Relaxed structures from a DFT study of a regular O atom near the interface of amorphous HfO2 on amorphous InGaZn4O7

They can include metastable forms and reference structures, such as a clean host or a free molecule. Learned potentials proposed many of the starting structures, and made any amorphous part.

A reaction's end (Ga11HHf40In11O157Zn44, charge +1), relaxed in HSE06:
264
Lattice="11 0 0 0 11 0 0 0 26.5684" pbc="T T T"
O 4.399 8.616 0.114
O 2.952 6.483 0.634
O 10.955 7.11 0.554
In 1.471 2.516 0.844
O 6.793 8.968 0.881
O 9.724 9.492 0.89
Zn 0.171 10.784 1.043
Zn 7.34 7.096 1.084
O 6.168 5.545 1.309
Zn 5.901 1.789 1.407
Zn 2.843 8.379 1.367
O 1.307 4.479 1.469
In 7.993 10.514 1.541
O 5.153 10.976 1.51
O 1.849 9.957 1.559
Zn 4.409 6.018 1.926
O 10.869 1.583 2.018
Zn 3.32 0.062 2.179
Zn 10.182 7.917 2.181
O 7.817 1.422 2.289
Zn 5.547 9.165 2.438
O 2.623 1.867 2.474
O 5.401 3.23 2.58
Ga 9.303 2.352 2.749
O 8.888 4.111 2.694
Zn 6.912 4.375 2.694
O 8.438 7.221 2.776
O 4.249 7.829 2.821
Zn 1.481 5.178 3.217
O 3.463 5.446 3.612
O 7.044 9.941 3.558
Zn 0.988 1.838 3.718
In 3.735 3.218 3.714
O 0.113 6.493 3.697
O 10.255 9.145 3.953
O 3.976 10.574 4.044
In 9.053 5.681 4.121
Zn 8.182 8.601 4.338
Zn 5.783 0.206 4.39
O 1.732 3.522 4.435
O 9.957 1.866 4.49
Ga 3.705 7.111 4.495
O 7.085 4.907 4.622
O 2.205 8.309 4.661
Zn 10.105 10.931 4.685
Ga 0.4 7.934 4.813
O 5.025 2.087 5.019
O 1.26 0.273 5.103
Ga 2.726 10.018 5.188
Zn 6.349 3.396 5.476
O 8.302 7.201 5.684
O 5.05 7.405 5.7
Zn 1.015 4.604 5.927
O 10.024 4.914 5.867
Zn 9.537 3.019 6.085
Zn 6.529 6.159 6.096
O 8.847 10.524 6.103
O 2.29 5.982 6.375
O 5.973 10.862 6.4
O 0.069 7.959 6.626
Ga 1.159 1.264 6.671
Zn 4.673 1.368 6.752
O 7.732 2.452 6.758
Zn 5.373 8.985 6.772
O 0.41 2.89 6.947
O 5.355 4.521 6.902
O 3.272 9.495 6.926
Ga 7.617 0.558 6.976
In 9.473 6.504 7.32
Zn 9.887 9.495 7.302
O 2.86 1.149 7.393
Zn 3.684 5.248 7.497
Zn 2.024 7.576 7.517
O 0.195 0.103 7.768
O 7.631 5.538 7.993
H 0.88 9.628 8.24
In 6.579 3.676 8.429
O 6.336 8.339 8.376
O 5.241 2.029 8.507
Ga 2.832 10.534 8.476
Zn 0.643 3.847 8.717
O 10.668 5.524 8.733
O 7.704 0.269 8.775
O 9.368 8.393 8.808
O 2.601 4.137 8.932
O 3.454 6.924 8.874
O 1.46 9.124 8.85
Zn 3.347 2.381 9.247
Ga 0.281 0.875 9.475
Zn 4.651 8.32 9.515
In 6.77 6.46 9.637
O 4.25 10.238 9.643
Zn 5.75 0.605 9.697
O 2.093 0.748 9.827
O 10.707 2.541 9.815
In 7.652 9.355 9.851
O 5.354 4.916 10.03
Zn 8.285 1.378 10.436
O 7.371 3.138 10.4
In 10.83 8.921 10.434
O 10.132 10.873 10.436
In 3.302 5.521 10.466
Ga 10.292 5.89 10.464
O 8.455 6.116 10.894
O 6.099 7.993 10.886
O 0.542 7.111 11.029
O 6.931 0.007 11.13
O 4.113 2.072 11.052
Zn 5.581 3.378 11.38
O 8.907 8.878 11.535
In 3.328 10.971 11.576
Zn 8.434 4.263 11.656
O 10.441 4.537 11.714
Zn 10.777 2.612 11.784
O 1.577 9.79 11.906
O 3.721 6.964 12.007
O 2.325 4.603 12.091
Zn 2.061 7.953 12.177
O 9.075 1.626 12.309
Zn 9.361 10.655 12.29
Zn 2.769 2.667 12.413
Zn 8.299 7.37 12.581
Ga 5.166 7.955 12.616
O 4.728 9.746 12.589
O 1.04 1.815 12.964
Zn 6.366 10.801 12.981
Zn 0.537 5.445 13.106
O 5.142 4.015 13.178
O 6.545 7.017 13.436
O 3.728 0.935 13.465
O 8.176 4.107 13.568
Zn 3.471 5.071 13.664
Zn 1.029 10.855 13.709
O 6.544 1.628 13.809
O 1.394 7.114 13.772
Ga 8.271 2.285 13.898
O 9.573 6.642 13.886
O 10.197 9.964 13.881
Zn 6.484 5.079 14.004
O 7.18 9.588 14.29
O 2.949 3.183 14.41
Zn 10.746 8.116 14.365
O 10.918 4.248 14.64
Zn 4.069 10.258 14.634
Hf 4.807 2.233 14.702
O 4.52 8.194 14.701
O 2.179 9.707 14.88
Hf 1.127 2.675 14.991
O 9.316 1.52 15.196
Hf 9.278 5.252 15.37
Hf 2.577 7.705 15.428
Hf 8.748 10.316 15.399
O 3.093 5.748 15.452
Hf 6.516 7.842 15.545
O 0.983 0.84 15.593
O 7.273 5.891 15.628
O 4.763 0.682 16.025
O 5.093 3.77 16.043
O 8.48 8.334 16.119
O 8.187 3.747 16.228
O 0.653 7.913 16.167
O 7.535 0.458 16.552
O 10.268 9.974 16.622
O 1.812 3.305 16.804
Hf 1.32 10.271 16.879
O 5.384 6.575 17.013
O 5.872 9.104 17.008
Hf 3.369 4.622 17.142
O 9.82 6.016 17.145
Hf 8.724 2.064 17.241
O 2.913 8.774 17.179
Hf 6.591 4.709 17.385
Hf 10.115 8.023 17.489
Hf 5.847 0.069 17.677
O 1.94 0.703 18.077
O 10.234 3.498 18.064
Hf 4.476 7.923 18.192
O 10.151 1.018 18.293
O 7.238 2.864 18.337
O 2.973 6.229 18.314
Hf 0.896 2.3 18.516
O 4.877 4.26 18.498
O 0.345 9.386 18.647
O 7.674 5.804 18.744
O 8.755 8.663 18.921
O 7.495 0.294 19.008
O 4.734 9.875 18.969
O 5.085 1.481 19.21
O 2.316 3.802 19.192
Hf 9.541 5.087 19.196
O 0.297 6.859 19.332
Hf 9.354 10.602 19.576
O 5.634 7.42 19.834
Hf 4.176 3.22 20.09
Hf 1.842 5.674 20.08
Hf 7.197 1.978 20.326
Hf 7.659 7.683 20.295
O 8.642 3.624 20.386
Hf 1.066 8.761 20.382
O 0.622 1.993 20.517
O 2.753 7.56 20.618
O 2.391 10.302 20.569
Hf 4.348 10.964 20.557
O 10.939 4.667 20.729
O 8.977 1.115 20.849
O 8.981 6.393 20.923
O 5.886 3.408 21.105
O 10.87 10.331 21.053
O 3.321 1.659 21.174
O 3.552 4.975 21.186
O 8.345 9.508 21.286
O 6.151 0.508 21.429
Hf 10.006 2.726 21.573
Hf 4.687 7.382 21.669
Hf 1.572 0.707 21.833
O 4.709 9.437 21.891
O 10.945 7.975 22.071
O 6.708 7.975 22.157
O 1.395 5.937 22.309
Hf 10.217 5.882 22.454
O 5.728 5.881 22.645
O 7.835 2.522 22.662
Hf 6.59 10.029 22.711
Hf 9.878 9.854 22.849
O 10.838 1.149 22.944
O 1.725 3.256 22.97
Hf 6.532 4.066 22.962
O 1.618 9.715 22.999
Hf 2.946 4.677 23.136
O 10.292 3.936 23.196
O 8.267 5.485 23.42
O 3.554 7.28 23.353
Hf 1.524 7.701 23.465
O 4.613 3.482 23.627
O 8.276 10.876 23.558
O 2.361 0.991 23.77
O 8.829 8.267 23.792
Hf 7.109 7.069 24.09
O 5.72 0.587 24.23
Hf 0.532 2.467 24.488
O 10.956 6.713 24.484
O 6.045 8.883 24.491
Hf 7.751 1.507 24.634
O 10.779 9.66 24.738
Hf 4.052 1.883 24.846
Zn 9.132 4.136 24.888
O 2.454 5.684 24.852
O 7.175 3.574 24.954
Hf 1.834 10.433 24.977
O 9.534 2.097 25.099
O 5.596 6.118 25.252
O 2.148 8.419 25.278
Hf 3.912 7.165 25.447
O 2.389 2.902 25.591
Hf 9.85 8.087 25.64
O 3.655 0.021 25.748
O 10.982 4.101 25.741
O 8.198 6.978 25.901
O 0.82 0.874 26.047
Hf 5.555 10.188 26.038
Zn 5.902 4.397 26.247
O 7.27 0.397 26.306
O 5.101 2.602 26.367
Hf 1.089 5.636 26.393
